Relaxed surfaces of Zr3IrS (Cmcm)

Miller indices refer to the conventional cell with roughly a = 3.5 Å, b = 11.9 Å, c = 9.4 Å. A slab's termination, or an adsorbate's site, needn't be the most stable one. Unless it was free, the lattice is the bulk crystal's, which may come from another functional.

A (130) slab with S added as an adsorbate (8 Ir, 9 S and 24 Zr atoms), relaxed in RPBE with the first 20 atoms held:
41
Lattice="8.0315 0 0 0 9.4623 0 0 0 24.2478" pbc="T T F"
S 5.732 0.109 6.475
S 5.732 4.622 6.475
Ir 2.37 7.097 6.521
Zr 5.003 7.097 6.647
Zr 0.208 5.338 6.873
Zr 0.208 8.855 6.873
Zr 3.206 0.574 7.199
Zr 3.206 4.157 7.199
Ir 1.237 2.366 7.51
Zr 6.469 2.366 7.666
Ir 7.907 7.097 8.816
Zr 2.72 7.097 9.034
Zr 5.832 5.324 9.304
Zr 5.832 8.869 9.304
S 3.339 0.03 9.625
S 3.339 4.701 9.625
Zr 0.819 0.706 9.668
Zr 0.819 4.025 9.668
Zr 4.057 2.366 10.198
Ir 6.731 2.366 10.31
Ir 5.575 7.107 11.445
Zr 0.23 7.104 11.54
S 0.927 4.756 12.116
Zr 3.435 5.447 12.063
Zr 3.475 8.79 12.097
S 0.952 9.441 12.174
Zr 6.494 0.613 12.423
Zr 6.467 4.159 12.42
Zr 1.592 2.385 12.779
Ir 4.428 2.347 12.932
Zr 5.876 7.116 14.068
Ir 3.082 7.059 14.187
Zr 1.039 5.298 14.543
Zr 1.141 8.829 14.626
Zr 4.032 4.122 14.839
Zr 4.154 0.587 14.965
Zr 7.235 2.428 15.053
S 6.536 4.872 15.237
S 6.628 9.375 15.23
Ir 1.826 2.584 15.356
S 2.189 0.596 16.614

A (130) slab with S added as an adsorbate (8 Ir, 9 S and 24 Zr atoms), relaxed in RPBE with the first 20 atoms held:
41
Lattice="8.0315 0 0 0 9.4623 0 0 0 24.2478" pbc="T T F"
S 5.732 0.109 6.475
S 5.732 4.622 6.475
Ir 2.37 7.097 6.521
Zr 5.003 7.097 6.647
Zr 0.208 5.338 6.873
Zr 0.208 8.855 6.873
Zr 3.206 0.574 7.199
Zr 3.206 4.157 7.199
Ir 1.237 2.366 7.51
Zr 6.469 2.366 7.666
Ir 7.907 7.097 8.816
Zr 2.72 7.097 9.034
Zr 5.832 5.324 9.304
Zr 5.832 8.869 9.304
S 3.339 0.03 9.625
S 3.339 4.701 9.625
Zr 0.819 0.706 9.668
Zr 0.819 4.025 9.668
Zr 4.057 2.366 10.198
Ir 6.731 2.366 10.31
Ir 5.613 7.097 11.43
Zr 0.266 7.096 11.556
S 0.955 4.74 12.143
Zr 3.474 5.435 12.074
Zr 3.475 8.759 12.074
S 0.955 9.453 12.143
Zr 6.486 0.595 12.424
Zr 6.486 4.136 12.424
Zr 1.609 2.365 12.843
Ir 4.439 2.366 12.914
Zr 5.822 7.097 14.065
Ir 3.085 7.096 14.222
Zr 1.106 5.322 14.568
Zr 1.106 8.871 14.568
Zr 4.102 0.662 14.946
Zr 4.102 4.068 14.945
Zr 7.186 2.365 15.167
S 6.627 4.913 15.176
S 6.627 9.28 15.176
Ir 1.778 2.364 15.36
S 4.907 2.365 16.698

A (130) slab with N added as an adsorbate (8 Ir, 1 N, 8 S and 24 Zr atoms), relaxed in RPBE with the first 20 atoms held:
41
Lattice="8.0315 0 0 0 9.4623 0 0 0 24.2478" pbc="T T F"
S 5.732 0.109 6.475
S 5.732 4.622 6.475
Ir 2.37 7.097 6.521
Zr 5.003 7.097 6.647
Zr 0.208 5.338 6.873
Zr 0.208 8.855 6.873
Zr 3.206 0.574 7.199
Zr 3.206 4.157 7.199
Ir 1.237 2.366 7.51
Zr 6.469 2.366 7.666
Ir 7.907 7.097 8.816
Zr 2.72 7.097 9.034
Zr 5.832 5.324 9.304
Zr 5.832 8.869 9.304
S 3.339 0.03 9.625
S 3.339 4.701 9.625
Zr 0.819 0.706 9.668
Zr 0.819 4.025 9.668
Zr 4.057 2.366 10.198
Ir 6.731 2.366 10.31
Ir 5.591 7.102 11.444
Zr 0.243 7.112 11.542
S 0.926 4.766 12.12
Zr 3.432 5.434 12.069
Zr 3.46 8.764 12.1
S 0.948 9.447 12.2
Zr 6.487 0.603 12.409
Zr 6.472 4.172 12.406
Zr 1.585 2.406 12.759
Ir 4.458 2.372 12.902
Zr 5.791 7.086 14.075
Ir 3.057 6.994 14.211
Zr 1.013 5.257 14.56
Zr 1.181 8.908 14.723
Zr 3.987 4.089 14.84
Zr 4.137 0.587 14.931
Zr 7.194 2.428 15.026
S 6.495 4.864 15.244
S 6.644 9.331 15.233
Ir 1.776 2.473 15.341
N 2.338 0.634 15.919

A (130) slab with N added as an adsorbate (8 Ir, 1 N, 8 S and 24 Zr atoms), relaxed in RPBE with the first 20 atoms held:
41
Lattice="8.0315 0 0 0 9.4623 0 0 0 24.2478" pbc="T T F"
S 5.732 0.109 6.475
S 5.732 4.622 6.475
Ir 2.37 7.097 6.521
Zr 5.003 7.097 6.647
Zr 0.208 5.338 6.873
Zr 0.208 8.855 6.873
Zr 3.206 0.574 7.199
Zr 3.206 4.157 7.199
Ir 1.237 2.366 7.51
Zr 6.469 2.366 7.666
Ir 7.907 7.097 8.816
Zr 2.72 7.097 9.034
Zr 5.832 5.324 9.304
Zr 5.832 8.869 9.304
S 3.339 0.03 9.625
S 3.339 4.701 9.625
Zr 0.819 0.706 9.668
Zr 0.819 4.025 9.668
Zr 4.057 2.366 10.198
Ir 6.731 2.366 10.31
Ir 5.624 7.096 11.435
Zr 0.281 7.096 11.561
Zr 3.488 5.423 12.089
Zr 3.489 8.77 12.086
S 0.961 4.742 12.156
S 0.961 9.451 12.156
Zr 6.486 0.583 12.415
Zr 6.488 4.146 12.415
Zr 1.63 2.366 12.818
Ir 4.449 2.365 12.842
Zr 5.789 7.094 14.074
Ir 3.087 7.099 14.222
Zr 1.142 5.286 14.596
Zr 1.14 8.928 14.601
Zr 4.176 0.791 15.059
Zr 4.178 3.938 15.052
Zr 7.042 2.365 15.211
S 6.653 4.945 15.159
S 6.65 9.242 15.16
Ir 1.744 2.337 15.327
N 5.075 2.364 16.034

A (130) slab with N added as an adsorbate (8 Ir, 1 N, 8 S and 24 Zr atoms), relaxed in RPBE with the first 20 atoms held:
41
Lattice="8.0315 0 0 0 9.4623 0 0 0 24.2478" pbc="T T F"
S 5.732 0.109 6.475
S 5.732 4.622 6.475
Ir 2.37 7.097 6.521
Zr 5.003 7.097 6.647
Zr 0.208 5.338 6.873
Zr 0.208 8.855 6.873
Zr 3.206 0.574 7.199
Zr 3.206 4.157 7.199
Ir 1.237 2.366 7.51
Zr 6.469 2.366 7.666
Ir 7.907 7.097 8.816
Zr 2.72 7.097 9.034
Zr 5.832 5.324 9.304
Zr 5.832 8.869 9.304
S 3.339 0.03 9.625
S 3.339 4.701 9.625
Zr 0.819 0.706 9.668
Zr 0.819 4.025 9.668
Zr 4.057 2.366 10.198
Ir 6.731 2.366 10.31
Ir 5.586 7.096 11.428
Zr 0.225 7.098 11.666
S 0.944 4.74 12.122
Zr 3.48 5.451 12.088
Zr 3.481 8.742 12.087
S 0.945 9.455 12.123
Zr 6.459 0.66 12.432
Zr 6.459 4.072 12.432
Zr 1.553 2.367 12.716
Ir 4.388 2.365 12.978
N 8.009 7.098 13.941
Zr 5.888 7.096 14.096
Ir 3.147 7.1 14.358
Zr 1.022 5.389 14.535
Zr 1.023 8.807 14.536
Zr 4.049 0.555 14.889
Zr 4.048 4.178 14.886
Zr 7.364 2.366 15.14
Ir 1.937 2.365 15.217
S 6.536 4.77 15.433
S 6.536 9.424 15.437

A (010) slab with O added as an adsorbate (8 Ir, 1 O, 8 S and 24 Zr atoms), relaxed in RPBE with the first 22 atoms held:
41
Lattice="7.1036 0 0 0 9.4623 0 0 0 27.0202" pbc="T T F"
S 0 4.745 6.196
S 0 9.449 6.196
Zr 0 7.097 7.165
Zr 3.552 7.097 7.702
Zr 1.733 0.626 8.074
Zr 5.371 0.626 8.074
Zr 1.733 4.105 8.074
Zr 5.371 4.105 8.074
Ir 3.552 2.366 9.036
Ir 1.55 7.097 9.246
Ir 5.554 7.097 9.246
Ir 0 2.366 9.28
Zr 3.552 5.421 10.465
Zr 3.552 8.772 10.465
Zr 0 5.219 10.578
Zr 0 8.974 10.578
Zr 1.849 2.366 11.324
Zr 5.255 2.366 11.324
S 1.854 0 12.26
S 5.249 0 12.26
S 1.854 4.731 12.26
S 5.249 4.731 12.26
Zr 1.834 7.095 13.184
Zr 5.272 7.094 13.182
Zr 0 0.489 13.962
Zr 3.552 0.804 13.978
Zr 7.103 4.24 13.996
Zr 3.552 4.112 14.081
Ir 7.102 7.355 15.234
Ir 1.569 2.3 15.314
Ir 5.531 2.301 15.313
Ir 3.558 7.298 15.38
Zr 1.71 5.581 16.358
Zr 5.397 5.576 16.355
Zr 1.841 9.104 16.635
Zr 5.26 9.107 16.637
Zr 3.55 2.491 16.93
Zr 7.103 2.622 17.369
O 3.55 0.531 17.6
S 0.001 4.975 18.288
S 0.005 0.311 18.413

A (010) slab with O added as an adsorbate (8 Ir, 1 O, 8 S and 24 Zr atoms), relaxed in RPBE with the first 22 atoms held:
41
Lattice="7.1036 0 0 0 9.4623 0 0 0 27.0202" pbc="T T F"
S 0 4.745 6.196
S 0 9.449 6.196
Zr 0 7.097 7.165
Zr 3.552 7.097 7.702
Zr 1.733 0.626 8.074
Zr 5.371 0.626 8.074
Zr 1.733 4.105 8.074
Zr 5.371 4.105 8.074
Ir 3.552 2.366 9.036
Ir 1.55 7.097 9.246
Ir 5.554 7.097 9.246
Ir 0 2.366 9.28
Zr 3.552 5.421 10.465
Zr 3.552 8.772 10.465
Zr 0 5.219 10.578
Zr 0 8.974 10.578
Zr 1.849 2.366 11.324
Zr 5.255 2.366 11.324
S 1.854 0 12.26
S 5.249 0 12.26
S 1.854 4.731 12.26
S 5.249 4.731 12.26
Zr 1.828 7.084 13.176
Zr 5.288 7.083 13.202
Zr 7.099 4.164 13.878
Zr 7.094 0.458 14.037
Zr 3.558 0.66 14.096
Zr 3.56 3.913 14.058
Ir 1.551 2.52 15.244
Ir 5.556 2.483 15.316
Ir 0.041 6.769 15.296
Ir 3.526 6.731 15.417
Zr 5.292 8.554 16.322
Zr 1.818 8.651 16.385
Zr 5.425 5.031 16.544
Zr 1.698 5.017 16.559
Zr 3.505 1.871 16.966
Zr 0.066 1.894 17.508
O 1.768 0.716 17.825
S 0.024 4.304 18.43
S 5.241 0.483 18.477

A (130) slab with O added as an adsorbate (8 Ir, 1 O, 8 S and 24 Zr atoms), relaxed in RPBE with the first 20 atoms held:
41
Lattice="8.0315 0 0 0 9.4623 0 0 0 24.2478" pbc="T T F"
S 5.732 0.109 6.475
S 5.732 4.622 6.475
Ir 2.37 7.097 6.521
Zr 5.003 7.097 6.647
Zr 0.208 5.338 6.873
Zr 0.208 8.855 6.873
Zr 3.206 0.574 7.199
Zr 3.206 4.157 7.199
Ir 1.237 2.366 7.51
Zr 6.469 2.366 7.666
Ir 7.907 7.097 8.816
Zr 2.72 7.097 9.034
Zr 5.832 5.324 9.304
Zr 5.832 8.869 9.304
S 3.339 0.03 9.625
S 3.339 4.701 9.625
Zr 0.819 0.706 9.668
Zr 0.819 4.025 9.668
Zr 4.057 2.366 10.198
Ir 6.731 2.366 10.31
Ir 5.624 7.095 11.434
Zr 0.27 7.095 11.56
S 0.968 4.748 12.147
Zr 3.493 5.424 12.096
Zr 3.499 8.763 12.085
S 0.969 9.442 12.147
Zr 6.502 0.584 12.434
Zr 6.504 4.138 12.434
Zr 1.613 2.365 12.795
Ir 4.432 2.368 12.858
Zr 5.807 7.087 14.08
Ir 3.107 7.105 14.237
Zr 1.154 5.318 14.578
Zr 1.144 8.935 14.593
Zr 4.177 0.774 14.993
Zr 4.185 3.967 14.973
Zr 7.134 2.369 15.161
S 6.667 4.926 15.2
S 6.656 9.248 15.2
Ir 1.794 2.269 15.309
O 5.127 2.353 16.023

A (130) slab with O added as an adsorbate (8 Ir, 1 O, 8 S and 24 Zr atoms), relaxed in RPBE with the first 20 atoms held:
41
Lattice="8.0315 0 0 0 9.4623 0 0 0 24.2478" pbc="T T F"
S 5.732 0.109 6.475
S 5.732 4.622 6.475
Ir 2.37 7.097 6.521
Zr 5.003 7.097 6.647
Zr 0.208 5.338 6.873
Zr 0.208 8.855 6.873
Zr 3.206 0.574 7.199
Zr 3.206 4.157 7.199
Ir 1.237 2.366 7.51
Zr 6.469 2.366 7.666
Ir 7.907 7.097 8.816
Zr 2.72 7.097 9.034
Zr 5.832 5.324 9.304
Zr 5.832 8.869 9.304
S 3.339 0.03 9.625
S 3.339 4.701 9.625
Zr 0.819 0.706 9.668
Zr 0.819 4.025 9.668
Zr 4.057 2.366 10.198
Ir 6.731 2.366 10.31
Ir 5.584 7.11 11.432
Zr 0.235 7.102 11.541
S 0.929 4.76 12.109
Zr 3.435 5.454 12.067
Zr 3.467 8.79 12.113
S 0.937 9.436 12.182
Zr 6.481 0.617 12.416
Zr 6.47 4.169 12.418
Zr 1.576 2.389 12.742
Ir 4.43 2.364 12.939
Zr 5.793 7.102 14.06
Ir 3.035 7.016 14.2
Zr 1.026 5.222 14.551
Zr 1.193 8.985 14.694
Zr 4.038 4.143 14.841
Zr 4.144 0.583 14.959
Zr 7.203 2.423 15.028
S 6.644 9.347 15.235
Ir 1.834 2.536 15.288
S 6.523 4.879 15.259
O 2.406 0.463 16.033

A (010) slab with N added as an adsorbate (8 Ir, 1 N, 8 S and 24 Zr atoms), relaxed in RPBE with the first 28 atoms held:
41
Lattice="7.1036 0 0 0 9.4623 0 0 0 27.0202" pbc="T T F"
S 0 4.745 6.196
S 0 9.449 6.196
Zr 0 7.097 7.165
Zr 3.552 7.097 7.702
Zr 1.733 0.626 8.074
Zr 5.371 0.626 8.074
Zr 1.733 4.105 8.074
Zr 5.371 4.105 8.074
Ir 3.552 2.366 9.036
Ir 1.549 7.097 9.246
Ir 5.554 7.097 9.246
Ir 0 2.366 9.28
Zr 3.552 5.421 10.465
Zr 3.552 8.772 10.465
Zr 0 5.22 10.578
Zr 0 8.974 10.578
Zr 1.849 2.366 11.324
Zr 5.255 2.366 11.324
S 1.855 0 12.26
S 5.249 0 12.26
S 1.855 4.731 12.26
S 5.249 4.731 12.26
Zr 1.849 7.097 13.196
Zr 5.255 7.097 13.196
Zr 0 0.488 13.942
Zr 0 4.243 13.942
Zr 3.552 0.69 14.055
Zr 3.552 4.041 14.055
Ir 0.004 7.278 15.194
Ir 1.556 2.305 15.293
Ir 5.547 2.305 15.292
Ir 3.548 7.289 15.353
Zr 1.704 5.577 16.332
Zr 5.399 5.58 16.329
Zr 1.867 9.132 16.717
Zr 5.235 9.13 16.716
Zr 3.552 2.481 16.933
Zr 7.102 2.611 17.363
N 3.552 0.533 17.557
S 7.101 4.976 18.265
S 7.102 0.312 18.443

A (130) slab (6 Ir, 6 S and 18 Zr atoms), relaxed in RPBE:
30
Lattice="8.0315 0 0 0 9.4623 0 0 0 21.5899" pbc="T T F"
S 5.702 0.096 7.705
S 5.702 4.635 7.705
Ir 2.319 7.097 7.696
Zr 4.968 7.097 7.861
Zr 0.192 5.336 8.168
Zr 0.192 8.857 8.168
Zr 3.142 0.616 8.435
Zr 3.142 4.115 8.435
Zr 6.398 2.366 8.818
Ir 1.144 2.366 8.916
Ir 7.881 7.097 10.135
Zr 2.624 7.097 10.211
Zr 5.797 5.349 10.523
Zr 5.797 8.845 10.523
S 3.319 0 10.795
S 3.319 4.731 10.795
Zr 0.842 0.618 11.067
Zr 0.842 4.114 11.067
Zr 4.014 2.366 11.379
Ir 6.79 2.366 11.455
Ir 5.495 7.097 12.674
Zr 0.241 7.097 12.772
Zr 3.497 5.347 13.155
Zr 3.497 8.846 13.155
Zr 6.447 0.605 13.422
Zr 6.447 4.126 13.422
Zr 1.671 2.366 13.729
Ir 4.319 2.366 13.894
S 0.937 4.827 13.885
S 0.937 9.367 13.885

A (130) slab with N added as an adsorbate (6 Ir, 1 N, 6 S and 18 Zr atoms), relaxed in RPBE with the first 16 atoms held:
31
Lattice="8.0315 0 0 0 9.4623 0 0 0 21.5899" pbc="T T F"
Ir 2.319 7.097 6.446
S 5.702 0.096 6.455
S 5.702 4.635 6.455
Zr 4.968 7.097 6.611
Zr 0.192 5.336 6.918
Zr 0.192 8.857 6.918
Zr 3.142 0.616 7.185
Zr 3.142 4.115 7.185
Zr 6.398 2.366 7.568
Ir 1.144 2.366 7.666
Ir 7.881 7.097 8.885
Zr 2.624 7.097 8.961
Zr 5.797 5.349 9.273
Zr 5.797 8.845 9.273
S 3.319 0 9.545
S 3.319 4.731 9.545
Zr 0.853 0.624 9.791
Zr 0.844 4.14 9.793
Zr 4.037 2.387 10.12
Ir 6.832 2.382 10.185
Ir 5.519 7 11.393
Zr 0.198 7.077 11.518
Zr 3.453 5.295 11.918
Zr 3.581 8.862 12.014
Zr 6.384 4.104 12.143
Zr 6.514 0.533 12.206
Zr 1.586 2.416 12.409
S 0.877 4.843 12.624
S 1.003 9.343 12.608
Ir 4.205 2.458 12.696
N 4.733 0.594 13.223

A (130) slab with N added as an adsorbate (6 Ir, 1 N, 6 S and 18 Zr atoms), relaxed in RPBE with the first 16 atoms held:
31
Lattice="8.0315 0 0 0 9.4623 0 0 0 21.5899" pbc="T T F"
Ir 2.319 7.097 6.446
S 5.702 0.096 6.455
S 5.702 4.635 6.455
Zr 4.968 7.097 6.611
Zr 0.192 5.336 6.918
Zr 0.192 8.857 6.918
Zr 3.142 0.616 7.185
Zr 3.142 4.115 7.185
Zr 6.398 2.366 7.568
Ir 1.144 2.366 7.666
Ir 7.881 7.097 8.885
Zr 2.624 7.097 8.961
Zr 5.797 5.349 9.273
Zr 5.797 8.845 9.273
S 3.319 0 9.545
S 3.319 4.731 9.545
Zr 0.83 0.597 9.784
Zr 0.837 4.117 9.783
Ir 6.807 2.362 10.127
Zr 4.051 2.365 10.229
Ir 5.53 7.108 11.406
Zr 0.21 7.081 11.505
Zr 3.551 5.377 11.915
Zr 3.534 8.892 11.934
Zr 6.549 3.948 12.327
Zr 6.54 0.769 12.356
S 1.016 4.909 12.526
S 0.996 9.252 12.535
Zr 1.377 2.357 12.559
Ir 4.127 2.226 12.737
N 7.395 2.357 13.314

A (130) slab (8 Ir, 8 S and 24 Zr atoms), relaxed in r2SCAN:
40
Lattice="7.9673 0 0 0 9.4115 0 0 0 24.1581" pbc="T T F"
S 5.671 0.096 7.747
S 5.671 4.61 7.747
Ir 2.342 7.059 7.796
Zr 4.939 7.059 7.856
Zr 0.21 5.314 8.095
Zr 0.21 8.803 8.095
Zr 3.157 0.608 8.415
Zr 3.157 4.098 8.415
Ir 1.201 2.353 8.753
Zr 6.388 2.353 8.87
Ir 7.883 7.059 10.026
Zr 2.724 7.059 10.276
Zr 5.805 5.326 10.539
Zr 5.805 8.791 10.539
S 3.331 0.041 10.821
S 3.331 4.664 10.821
Zr 0.823 0.699 10.892
Zr 0.823 4.007 10.892
Zr 4.05 2.353 11.429
Ir 6.706 2.353 11.489
Zr 0.223 7.059 12.73
Ir 5.534 7.059 12.669
S 0.942 4.747 13.337
Zr 3.45 5.405 13.266
Zr 3.45 8.713 13.266
S 0.942 9.37 13.337
Zr 6.435 0.621 13.619
Zr 6.435 4.085 13.619
Zr 1.548 2.353 13.882
Ir 4.357 2.353 14.132
Zr 5.852 7.059 15.288
Ir 3.072 7.059 15.405
Zr 1.116 5.314 15.743
Zr 1.116 8.804 15.743
Zr 4.063 0.608 16.063
Zr 4.063 4.097 16.063
Zr 7.301 2.353 16.302
Ir 1.931 2.353 16.362
S 6.569 4.801 16.411
S 6.569 9.316 16.411

A (011) slab (6 Ir, 6 S and 18 Zr atoms), relaxed in r2SCAN:
30
Lattice="3.5197 0 0 0 15.1984 0 0 0 26.49" pbc="T T F"
Zr 0 3.766 8.145
Zr 0 8.777 8.54
Zr 0 12.251 9.197
S 1.76 14.133 9.168
S 0 6.354 9.268
Ir 1.76 10.253 9.629
Ir 1.76 2.825 9.671
Zr 0 0.62 10.023
Zr 0 4.562 11.054
Zr 1.76 7.372 11.128
Zr 0 10.041 11.74
Zr 1.76 13.376 11.817
Zr 1.76 1.704 12.536
S 0 3.542 13.245
Ir 0 7.313 13.234
S 1.76 11.142 13.245
Ir 0 14.97 13.256
Zr 1.76 5.381 13.954
Zr 1.76 8.907 14.673
Zr 0 12.243 14.75
Zr 0 2.522 15.436
Zr 1.76 14.912 15.362
Zr 0 6.465 16.467
Ir 1.76 4.26 16.819
Ir 1.76 12.031 16.861
S 0 0.731 17.222
S 1.76 8.15 17.322
Zr 0 10.032 17.293
Zr 0 13.506 17.95
Zr 0 3.319 18.345

A (134) slab (12 Ir, 12 S and 36 Zr atoms), relaxed in r2SCAN:
60
Lattice="7.9673 0 0 1.3622 14.1334 0 0 0 26.5042" pbc="T T F"
Zr 0.93 1.186 7.89
Ir 3.496 1.29 7.879
Zr 4.486 12.643 8.062
S 7.953 3.574 8.397
S 4.653 10.104 8.639
Zr 5.508 2.691 8.773
Zr 2.459 3.662 9.31
Zr 7.632 13.314 9.308
Ir 2.37 13.22 9.381
Zr 2.242 10.56 9.622
Zr 4.658 7.84 10.097
Zr 3.134 0.725 10.342
Ir 4.57 5.085 10.325
Zr 7.138 5.121 10.279
S 2.141 8.122 10.331
S 5.644 1.134 10.699
Zr 8.092 1.839 10.89
Zr 5.382 11.276 10.93
Ir 8.101 11.409 11.044
Zr 7.698 8.685 11.297
Zr 2.478 5.993 11.791
Ir 2.281 3.206 11.907
Zr 5.013 3.131 12.085
Zr 2.197 12.877 12.061
S 7.917 6.28 12.31
S 4.708 13.318 12.398
Zr 2.898 9.347 12.609
Zr 7.21 13.912 12.828
Ir 5.599 9.261 12.878
Zr 5.405 6.588 12.966
Zr 8.197 3.98 13.538
Ir 8.003 1.307 13.627
Zr 7.754 10.79 13.676
Zr 2.737 1.221 13.895
S 2.289 11.383 14.106
S 5.685 4.288 14.195
Zr 8.589 7.436 14.42
Zr 4.8 11.824 14.443
Ir 3.354 7.361 14.597
Zr 3.157 4.575 14.714
Zr 5.904 1.883 15.208
Ir 6.863 13.292 15.461
Zr 5.51 8.729 15.614
Zr 1.615 13.425 15.574
S 7.958 9.434 15.805
S 3.494 2.446 16.173
Zr 6.465 5.447 16.225
Ir 1.064 5.483 16.18
Zr 2.501 9.843 16.162
Zr 0.977 2.728 16.408
Zr 3.393 0.008 16.882
Ir 4.627 11.481 17.124
Zr 3.176 6.905 17.194
Zr 7.332 11.388 17.197
Zr 8.095 7.877 17.731
S 0.982 0.464 17.866
S 5.649 6.994 18.107
Zr 2.512 12.058 18.442
Ir 2.139 9.278 18.625
Zr 4.705 9.382 18.614

A (132) slab (10 Ir, 10 S and 30 Zr atoms), relaxed in r2SCAN:
50
Lattice="7.9673 0 0 -3.3026 10.7875 0 0 0 25.4729" pbc="T T F"
Ir 3.426 2.179 7.637
S -0.04 4.319 7.609
Zr 0.914 1.878 7.813
Zr 4.768 8.713 7.927
S 2.346 9.537 7.909
Zr 5.477 3.704 8.184
Zr 2.441 4.718 8.304
Zr -0.141 10.082 8.663
Ir 4.577 6.322 8.929
Zr -0.741 6.4 8.955
Ir 1 0.377 9.835
Zr 6.286 0.381 9.815
Zr 2.5 7.782 9.983
Zr 3.12 2.165 10.202
S 0.019 8.265 10.426
S 5.646 2.727 10.461
Zr 0.143 3.493 10.522
Ir 2.284 5.16 10.896
Zr -2.51 8.671 10.901
Zr 5.039 5.063 11.206
Zr 0.193 6.412 12.231
Zr 0.722 9.948 12.154
Ir 3.424 9.956 12.173
Zr 0.798 0.912 12.548
S 3.303 1.529 12.736
S 5.635 6.923 12.736
Zr 5.807 2.146 12.925
Zr 3.11 7.433 13.242
Ir -0.121 3.89 13.3
Zr 2.58 3.897 13.318
Zr -1.736 8.782 14.267
Zr 5.813 5.174 14.572
Ir 1.018 8.686 14.577
S 0.959 0.331 15.012
S 3.284 5.58 15.046
Zr 3.16 10.352 14.951
Zr 3.485 0.893 15.27
Zr 0.802 6.063 15.49
Ir 5.605 2.681 15.638
Zr 0.319 2.677 15.658
Zr 4.043 7.446 16.518
Ir -1.275 7.524 16.544
Zr 3.444 3.763 16.81
Zr 0.862 9.128 17.169
Zr -2.175 10.141 17.289
Zr -1.465 5.133 17.545
S 0.956 4.309 17.564
Zr 5.691 1.18 17.66
Ir 3.179 0.879 17.836
S 3.342 9.526 17.864

A (023) slab (16 Ir, 16 S and 48 Zr atoms), relaxed in r2SCAN:
80
Lattice="3.5197 0 0 0 40.4481 0 0 0 26.1071" pbc="T T F"
S 0 38.186 7.351
S 1.76 30.654 8.424
S 0 10.534 8.518
Zr 0 25.211 8.743
Ir 0 14.283 8.795
Zr 0 28.758 8.786
Ir 1.76 34.414 8.765
Zr 1.76 39.385 8.803
Zr 1.76 5.081 8.874
Zr 1.76 8.64 8.889
Zr 0 18.977 8.874
Zr 1.76 21.872 9.076
Zr 0 1.843 9.179
Zr 0 32.467 9.203
Zr 0 36.467 9.157
Zr 1.76 12.354 9.252
Zr 1.76 16.237 9.277
Ir 1.76 26.904 9.644
Ir 0 6.793 9.751
S 0 23.233 10.239
S 1.76 3.116 10.403
Ir 1.76 19.55 10.676
Ir 0 39.874 10.791
Zr 1.76 30.304 11.167
Zr 0 10.205 11.264
Zr 0 14.029 11.45
Zr 1.76 34.203 11.364
S 0 36.139 11.647
S 1.76 15.922 11.725
Zr 1.76 24.42 11.713
Zr 0 27.189 11.699
Zr 0 4.31 11.845
Zr 1.76 7.078 11.804
Zr 0 17.77 11.944
Zr 0 21.342 11.906
Zr 1.76 38.04 11.864
Zr 1.76 1.152 11.977
Ir 0 32.255 12.061
Ir 1.76 12.115 12.223
S 1.76 28.536 13.006
S 0 8.434 13.101
Ir 0 24.855 13.885
Ir 1.76 4.715 14.046
Zr 0 35.819 14.13
Zr 1.76 15.628 14.201
Zr 1.76 19.2 14.163
Zr 0 39.378 14.243
Zr 0 29.892 14.303
Zr 1.76 32.66 14.262
Zr 1.76 9.781 14.408
Zr 0 12.55 14.394
S 0 21.049 14.382
S 1.76 0.831 14.46
Zr 0 2.768 14.743
Zr 1.76 22.941 14.657
Zr 1.76 26.765 14.843
Zr 0 6.666 14.94
Ir 1.76 37.544 15.316
Ir 0 17.42 15.431
S 0 33.854 15.704
S 1.76 13.737 15.868
Ir 1.76 30.177 16.356
Ir 0 10.066 16.463
Zr 0 20.733 16.83
Zr 1.76 4.503 16.904
Zr 0 24.616 16.855
Zr 1.76 35.127 16.928
Zr 1.76 0.503 16.95
Zr 0 15.098 17.031
Zr 1.76 17.993 17.233
Zr 0 28.33 17.218
Zr 0 31.889 17.233
Ir 0 2.556 17.342
Zr 1.76 8.212 17.321
Ir 1.76 22.687 17.312
Zr 0 38.033 17.304
Zr 1.76 11.76 17.364
S 1.76 26.436 17.589
S 0 6.316 17.683
S 1.76 39.232 18.756

A (010) slab (12 Ir, 12 S and 36 Zr atoms), relaxed in r2SCAN:
60
Lattice="7.0395 0 0 0 9.4115 0 0 0 32.9007" pbc="T T F"
S 0.054 4.725 7.461
S 0.054 9.392 7.461
Zr 0.03 7.059 8.429
Zr 3.526 7.059 8.951
Zr 5.328 0.602 9.287
Zr 1.734 0.656 9.344
Zr 1.734 4.049 9.344
Zr 5.328 4.103 9.287
Ir 3.582 2.353 10.284
Ir 6.97 2.353 10.509
Ir 1.554 7.059 10.497
Ir 5.512 7.059 10.478
Zr 3.533 5.394 11.693
Zr 3.533 8.723 11.693
Zr 7.036 5.2 11.789
Zr 7.036 8.918 11.789
Zr 1.831 2.353 12.466
Zr 5.212 2.353 12.579
S 1.829 0.042 13.494
S 5.22 0.001 13.512
S 1.829 4.664 13.494
S 5.22 4.705 13.512
Zr 1.782 7.059 14.237
Zr 5.264 7.059 14.414
Zr 0.01 0.635 15.204
Zr 0.01 4.07 15.204
Zr 3.523 0.752 15.288
Zr 3.523 3.953 15.288
Ir 0.122 7.059 16.343
Ir 3.394 7.059 16.391
Ir 5.405 2.353 16.51
Ir 1.638 2.353 16.558
Zr 5.276 5.458 17.612
Zr 5.276 8.659 17.612
Zr 1.75 5.341 17.696
Zr 1.75 8.776 17.696
Zr 3.535 2.353 18.487
Zr 7.017 2.353 18.664
S 3.579 4.707 19.388
S 6.971 4.747 19.407
S 3.579 9.41 19.388
S 6.971 9.37 19.407
Zr 3.588 7.059 20.322
Zr 6.968 7.059 20.434
Zr 1.763 0.494 21.111
Zr 1.763 4.212 21.111
Zr 5.266 0.689 21.208
Zr 5.266 4.017 21.208
Ir 0.206 2.353 22.404
Ir 3.288 2.353 22.423
Ir 1.83 7.059 22.391
Ir 5.217 7.059 22.616
Zr 3.471 5.308 23.614
Zr 0.026 5.362 23.557
Zr 0.026 8.755 23.557
Zr 3.471 8.809 23.614
Zr 5.273 2.353 23.95
Zr 1.73 2.353 24.472
S 1.706 0.019 25.44
S 1.706 4.687 25.44
